Relaxed structures from a DFT study of one Ta atom on free-standing pristine monolayer 1T-PtSe2

They can include metastable forms and reference structures, such as a clean host or a free molecule. Learned potentials proposed many of the starting structures, and made any amorphous part.

A slab (16 Pt, 32 Se and 1 Ta atoms, net moment 3 μB), relaxed in r2SCAN+rVV10:
49
Lattice="14.737 0 0 -7.3685 12.7626 0 0 0 17" pbc="T T F"
Se 11.755 2.809 6.547
Se 6.36 12.22 6.496
Se 8.128 8.718 6.629
Se 8.163 2.743 6.729
Se 10.092 5.808 6.739
Se -2.771 9.076 6.731
Se 2.808 12.228 6.745
Se -0.912 5.851 6.784
Se 0.925 9.042 6.794
Se 4.576 9.004 6.848
Se -0.893 12.294 6.789
Se -4.408 12.571 6.8
Se 0.995 2.637 6.93
Se 6.371 5.835 6.873
Se 2.749 5.855 6.909
Se 4.517 2.694 6.957
Pt -6.197 11.039 7.247
Pt 13.731 1.625 7.889
Pt 10.11 1.632 7.985
Pt 10.088 7.942 8.014
Pt 8.262 4.792 8.126
Pt 11.952 4.789 8.064
Pt -0.944 7.996 8.096
Pt 4.597 11.136 8.107
Pt -2.729 11.237 8.086
Pt 0.941 11.191 8.092
Pt 6.453 1.631 8.158
Pt 0.893 4.796 8.191
Pt 2.726 7.989 8.194
Pt 6.393 7.955 8.223
Pt 4.572 4.814 8.264
Pt 2.793 1.658 8.417
Se -4.763 10.187 9.088
Ta 7.333 12.31 9.05
Se 8.353 0.565 9.396
Se -0.989 3.628 9.356
Se 10.128 3.7 9.371
Se -2.797 6.936 9.4
Se -0.925 10.122 9.413
Se 2.753 10.155 9.448
Se 6.459 3.738 9.529
Se 0.849 6.939 9.482
Se 8.31 6.911 9.453
Se 12.251 0.404 9.554
Se 4.727 0.514 9.569
Se 2.71 3.826 9.65
Se 4.561 6.956 9.581
Se 6.187 10.074 9.754
Se 1.509 0.599 10.504

A slab (16 Pt, 32 Se and 1 Ta atoms, net moment 1 μB), relaxed in r2SCAN+rVV10:
49
Lattice="14.737 0 0 -7.3685 12.7626 0 0 0 17" pbc="T T F"
Pt 13.81 1.548 6.853
Se 6.446 11.855 6.918
Se 1.204 2.825 6.976
Se 11.684 2.827 6.971
Se 4.638 2.664 7.187
Se 8.252 2.665 7.186
Se -0.923 5.822 7.243
Se 2.732 5.839 7.219
Se 6.445 5.848 7.158
Se 10.159 5.839 7.219
Se -2.761 9.031 7.208
Se 0.915 9.031 7.208
Se 4.591 9.046 7.201
Se 8.3 9.046 7.201
Se -4.614 12.237 7.196
Se -0.923 12.236 7.208
Se 2.768 12.237 7.194
Pt 2.785 1.6 8.52
Pt 6.445 1.597 8.538
Pt 10.106 1.601 8.518
Pt 4.611 4.792 8.51
Pt 8.279 4.792 8.509
Pt -0.923 7.974 8.546
Pt 2.764 7.972 8.528
Pt 6.446 7.967 8.502
Pt 10.127 7.972 8.528
Pt 4.605 11.149 8.506
Pt 8.287 11.149 8.507
Pt -2.762 11.164 8.528
Pt 0.916 11.164 8.528
Pt 0.941 4.787 8.559
Pt 11.95 4.787 8.557
Ta -0.922 1.695 9.187
Se 6.446 3.738 9.838
Se 4.614 6.913 9.842
Se 8.278 6.912 9.842
Se 6.445 10.1 9.839
Se 4.601 0.519 9.868
Se 8.291 0.519 9.867
Se 2.798 3.72 9.861
Se 10.094 3.719 9.86
Se -2.769 6.931 9.891
Se 0.923 6.931 9.891
Se -4.601 10.11 9.866
Se -0.923 10.106 9.854
Se 2.755 10.11 9.865
Se 1.032 0.455 10.007
Se 11.859 0.456 10.005
Se -0.923 3.955 10.147

A slab (16 Pt, 32 Se and 1 Ta atoms, net moment 3 μB), relaxed in r2SCAN+rVV10:
49
Lattice="14.737 0 0 -7.3685 12.7626 0 0 0 17" pbc="T T F"
Se 1.175 2.829 6.738
Se -4.331 12.369 6.737
Se 4.71 2.722 6.862
Se 2.797 5.891 6.944
Se -0.87 12.242 6.944
Se 8.381 2.708 7.011
Se -0.945 5.837 7.001
Se 6.533 5.91 7.013
Se -2.788 9.029 7.001
Se 0.89 9.024 7.033
Se 10.152 5.864 7.063
Se 4.562 9.056 7.14
Se 2.753 12.188 7.139
Se 12.039 2.566 7.195
Se 8.239 9.147 7.197
Se 6.434 12.226 7.217
Pt 2.903 1.678 8.131
Pt 6.489 1.627 8.249
Pt 4.652 4.81 8.249
Pt -0.73 1.709 8.338
Pt 0.947 4.794 8.268
Pt -0.958 7.958 8.341
Pt -2.745 11.189 8.268
Pt -6.255 11.279 8.339
Pt -2.752 4.777 8.384
Pt 8.326 4.809 8.379
Pt 2.709 7.936 8.379
Pt -4.609 7.994 8.384
Pt 0.857 11.144 8.379
Pt 10.14 1.557 8.482
Pt 6.417 8.007 8.484
Pt 4.322 11.006 8.628
Se 4.652 0.573 9.547
Se 2.82 3.746 9.547
Se 6.452 3.727 9.622
Se 8.195 0.527 9.687
Se 10.143 3.729 9.738
Se -0.838 3.758 9.656
Se 4.551 6.837 9.688
Se -2.773 6.91 9.684
Se 0.863 6.859 9.674
Se 8.299 6.922 9.738
Se -0.998 10.083 9.674
Se -4.534 10.162 9.656
Ta 6.42 12.218 9.724
Se 1.2 0.695 9.825
Se 2.476 9.94 9.855
Se 11.455 0.19 10.263
Se 5.89 9.828 10.263

A slab (16 Pt, 32 Se and 1 Ta atoms, net moment 3 μB), relaxed in r2SCAN+rVV10:
49
Lattice="14.737 0 0 -7.3685 12.7626 0 0 0 17" pbc="T T F"
Pt -5.838 10.815 6.791
Se 8.206 8.549 6.943
Se -4.222 12.548 6.943
Se 6.272 12.332 7.156
Se 0.886 2.677 7.339
Se 4.652 2.74 7.289
Se 8.298 2.654 7.298
Se 6.4 5.768 7.289
Se 10.145 5.817 7.315
Se -0.948 5.858 7.331
Se -2.813 9.069 7.265
Se 0.901 9.059 7.331
Se 4.572 9.061 7.339
Se -0.886 12.235 7.315
Se 12.014 2.643 7.382
Se 2.738 5.864 7.357
Se 2.797 12.204 7.382
Pt 2.78 1.648 8.597
Pt 6.449 1.611 8.628
Pt 8.277 4.776 8.627
Pt 6.41 7.936 8.597
Pt -0.965 8.002 8.626
Pt 10.071 7.971 8.559
Pt -2.789 11.222 8.559
Pt 10.138 1.592 8.671
Pt 13.812 1.586 8.71
Pt 0.894 4.804 8.67
Pt 4.583 4.798 8.683
Pt 11.961 4.788 8.672
Pt 2.734 7.991 8.67
Pt 0.913 11.177 8.672
Pt 4.612 11.175 8.71
Ta 7.8 11.449 8.929
Se -4.733 10.177 9.849
Se 4.594 0.556 9.916
Se 8.262 6.91 9.916
Se 8.274 0.552 9.98
Se -0.926 3.733 10.019
Se 2.737 3.732 10
Se 6.443 3.725 9.973
Se 10.106 3.726 9.98
Se 0.874 6.94 9.986
Se 4.584 6.93 10
Se -2.813 6.968 9.955
Se -0.994 10.12 9.955
Se 2.751 10.103 10.019
Se 11.969 0.534 10.06
Se 0.963 0.691 10.209
Se 6.33 9.988 10.209

A slab (16 Pt, 32 Se and 1 Ta atoms, net moment 3 μB), relaxed in r2SCAN+rVV10:
49
Lattice="14.737 0 0 -7.3685 12.7626 0 0 0 17" pbc="T T F"
Pt -6.4 11.182 6.85
Se -4.281 12.422 6.915
Se 8.287 8.705 6.966
Se 6.165 12.394 6.98
Se 0.918 2.653 7.195
Se 4.593 2.669 7.2
Se 8.291 2.661 7.158
Se 11.951 2.688 7.188
Se -0.926 5.849 7.207
Se 10.144 5.818 7.186
Se 2.768 5.861 7.207
Se 6.441 5.883 7.218
Se -2.773 9.046 7.193
Se 0.931 9.044 7.207
Se 4.629 9.058 7.243
Se -0.919 12.22 7.2
Se 2.786 12.213 7.22
Pt 2.779 1.606 8.505
Pt 6.455 1.603 8.501
Pt 10.122 1.602 8.511
Pt 13.8 1.616 8.521
Pt -2.765 4.787 8.537
Pt 0.921 4.793 8.527
Pt 4.609 4.788 8.527
Pt 8.288 4.778 8.509
Pt -0.918 7.978 8.526
Pt 2.765 7.981 8.545
Pt 10.138 7.956 8.516
Pt -2.75 11.18 8.505
Pt 0.923 11.174 8.528
Pt 6.458 7.959 8.556
Pt 4.594 11.188 8.561
Ta 8.195 11.12 9.185
Se 4.607 0.535 9.837
Se 8.284 0.543 9.842
Se 6.452 3.717 9.841
Se 10.118 3.718 9.839
Se 11.958 0.568 9.863
Se -0.909 3.73 9.868
Se 2.753 3.727 9.865
Se -2.755 6.926 9.866
Se 0.918 6.915 9.853
Se 4.59 6.903 9.89
Se 8.311 6.886 9.859
Se -0.927 10.098 9.864
Se 2.745 10.1 9.891
Se 0.931 0.67 10.005
Se -4.49 10.049 10
Se 6.244 9.985 10.15

A slab (16 Pt, 32 Se and 1 Ta atoms, net moment 3 μB), relaxed in r2SCAN+rVV10:
49
Lattice="14.737 0 0 -7.3685 12.7626 0 0 0 17" pbc="T T F"
Se 11.747 2.788 6.369
Se 8.287 8.782 6.37
Se 8.189 2.679 6.534
Se 6.413 5.757 6.534
Se 10.106 5.837 6.533
Se 6.411 12.212 6.535
Se -0.913 5.848 6.578
Se 2.752 5.843 6.616
Se 0.922 9.043 6.587
Se -2.763 9.051 6.578
Se 4.593 9.081 6.591
Se -0.935 12.228 6.617
Se 2.791 12.203 6.591
Se 0.96 2.603 6.745
Se 4.475 2.586 6.712
Se -4.637 12.295 6.746
Pt 10.091 1.621 7.816
Pt 13.701 1.677 7.781
Pt 6.448 7.932 7.816
Pt 8.3 11.03 7.781
Pt 6.427 1.586 7.944
Pt 4.585 4.776 7.943
Pt 8.263 4.773 7.873
Pt 11.942 4.798 7.859
Pt 10.124 7.946 7.859
Pt -0.923 7.977 7.908
Pt 2.762 7.983 7.918
Pt 0.924 11.166 7.919
Pt 0.912 4.792 7.952
Pt -2.764 11.16 7.952
Pt 4.594 11.163 7.967
Pt 2.742 1.585 8.204
Se 8.315 0.55 9.219
Se -0.984 3.71 9.194
Se 10.113 3.719 9.17
Se -2.767 6.912 9.234
Se 0.912 6.926 9.244
Se 4.632 6.93 9.218
Se 8.275 6.902 9.171
Se -4.649 10.059 9.195
Se -0.916 10.092 9.244
Se 6.442 3.722 9.26
Se 2.753 10.1 9.258
Ta 7.284 12.716 9.285
Se 4.687 0.482 9.363
Se 12.063 0.477 9.42
Se 2.76 3.821 9.363
Se 6.442 10.211 9.42
Se 1.576 0.912 10.631

A slab (16 Pt, 32 Se and 1 Ta atoms, net moment 3 μB), relaxed in r2SCAN+rVV10:
49
Lattice="14.737 0 0 -7.3685 12.7626 0 0 0 17" pbc="T T F"
Se 6.701 9.504 6.216
Se 6.416 12.454 7.681
Se 4.843 9.141 7.828
Pt 8.328 9.223 7.95
Se -4.566 12.201 7.909
Se 4.597 2.639 7.979
Se 0.941 2.711 7.981
Se 8.317 2.71 7.983
Se 12.002 2.742 7.987
Se -0.908 5.893 8.026
Se 2.765 5.867 7.969
Se 6.492 5.921 8.016
Se 0.953 9.053 7.972
Se -0.873 12.244 7.972
Se 2.862 12.26 7.962
Se 10.142 5.962 8.071
Se -2.804 9.052 8.055
Pt 4.772 11.242 9.233
Ta 8.071 11.301 9.223
Pt 2.759 1.589 9.298
Pt 6.473 1.615 9.295
Pt 10.166 1.637 9.293
Pt -0.897 1.66 9.306
Pt 0.943 4.824 9.333
Pt 4.626 4.787 9.274
Pt 8.311 4.83 9.347
Pt -0.904 8.012 9.337
Pt 2.778 7.976 9.285
Pt -2.741 11.201 9.307
Pt 0.995 11.193 9.279
Pt -2.742 4.846 9.359
Pt 6.461 7.998 9.371
Pt -4.627 8.068 9.446
Se 2.913 10.136 10.521
Se 4.625 0.558 10.621
Se 8.331 0.56 10.609
Se 12.013 0.577 10.61
Se 2.791 3.723 10.616
Se 6.456 3.737 10.63
Se 4.588 6.908 10.606
Se -0.866 10.161 10.621
Se -0.893 3.747 10.671
Se 10.151 3.746 10.651
Se 0.888 6.91 10.704
Se 8.282 6.958 10.694
Se -4.616 10.226 10.674
Se 0.9 0.629 10.765
Se -2.637 6.906 10.763
Se 6.439 10.084 10.784

A slab (16 Pt, 32 Se and 1 Ta atoms, net moment 3 μB), relaxed in r2SCAN+rVV10:
49
Lattice="14.737 0 0 -7.3685 12.7626 0 0 0 17" pbc="T T F"
Se 6.091 12.534 6.633
Se 7.769 9.424 6.746
Se -4.462 12.265 6.908
Se 0.919 2.701 7.025
Se 4.588 2.66 7.145
Se 11.905 2.75 7.094
Se 4.575 9.061 7.105
Se 2.663 12.287 7.092
Se 8.248 2.733 7.166
Se -0.898 5.884 7.215
Se 2.769 5.881 7.163
Se 6.459 5.911 7.202
Se 0.922 9.056 7.2
Se -0.964 12.215 7.217
Se 10.148 6.015 7.368
Se -2.768 8.991 7.451
Ta -6.657 11.853 7.881
Pt 13.78 1.64 8.323
Pt 4.587 11.247 8.323
Pt 2.724 1.581 8.398
Pt 10.093 1.649 8.445
Pt 6.42 1.619 8.494
Pt -2.731 4.786 8.531
Pt 0.948 4.779 8.473
Pt 4.601 4.788 8.481
Pt 2.786 7.997 8.498
Pt 6.346 8.026 8.516
Pt 0.92 11.192 8.504
Pt 8.277 4.851 8.552
Pt -0.839 7.956 8.616
Pt -2.729 11.15 8.67
Pt -4.387 7.887 8.993
Pt 8.512 9.707 9.105
Se 11.969 0.578 9.684
Se 0.836 0.625 9.836
Se 4.554 0.586 9.823
Se 8.28 0.576 9.803
Se -0.873 3.655 9.78
Se 2.764 3.656 9.758
Se 6.43 3.739 9.827
Se 10.127 3.74 9.835
Se 4.596 6.893 9.834
Se 2.8 10.144 9.783
Se 1.015 6.87 9.894
Se 6.252 10.167 9.894
Se 8.239 6.927 9.989
Se -0.778 10.081 9.951
Se -2.467 6.724 10.052
Se -4.206 9.968 10.368

A slab (16 Pt and 32 Se atoms), relaxed in r2SCAN+rVV10:
48
Lattice="14.737 0 0 -7.3685 12.7626 0 0 0 17" pbc="T T F"
Se 0.891 2.676 7.174
Se 4.576 2.676 7.173
Se 8.26 2.676 7.173
Se 11.944 2.676 7.173
Se -0.95 5.867 7.174
Se 2.733 5.867 7.173
Se 6.418 5.867 7.173
Se 10.102 5.867 7.174
Se -2.793 9.057 7.173
Se 0.891 9.057 7.174
Se 4.575 9.057 7.174
Se 8.26 9.057 7.174
Se -4.635 12.248 7.174
Se -0.951 12.248 7.174
Se 2.734 12.247 7.173
Se 6.418 12.248 7.173
Pt 2.734 1.613 8.5
Pt 6.418 1.612 8.5
Pt 10.102 1.612 8.499
Pt 13.786 1.612 8.5
Pt 0.891 4.803 8.5
Pt 4.576 4.803 8.5
Pt 8.26 4.803 8.5
Pt 11.944 4.803 8.5
Pt -0.951 7.994 8.5
Pt 2.734 7.994 8.5
Pt 6.417 7.993 8.5
Pt 10.102 7.994 8.501
Pt -2.793 11.184 8.501
Pt 0.891 11.184 8.5
Pt 4.576 11.184 8.5
Pt 8.26 11.184 8.5
Se 0.891 0.549 9.827
Se 4.576 0.549 9.827
Se 8.26 0.549 9.826
Se 11.944 0.549 9.826
Se -0.951 3.74 9.827
Se 2.733 3.74 9.826
Se 6.418 3.739 9.826
Se 10.102 3.739 9.826
Se -2.793 6.93 9.827
Se 0.892 6.93 9.827
Se 4.575 6.93 9.827
Se 8.259 6.93 9.827
Se -4.635 10.121 9.827
Se -0.95 10.121 9.827
Se 2.733 10.121 9.827
Se 6.418 10.121 9.827
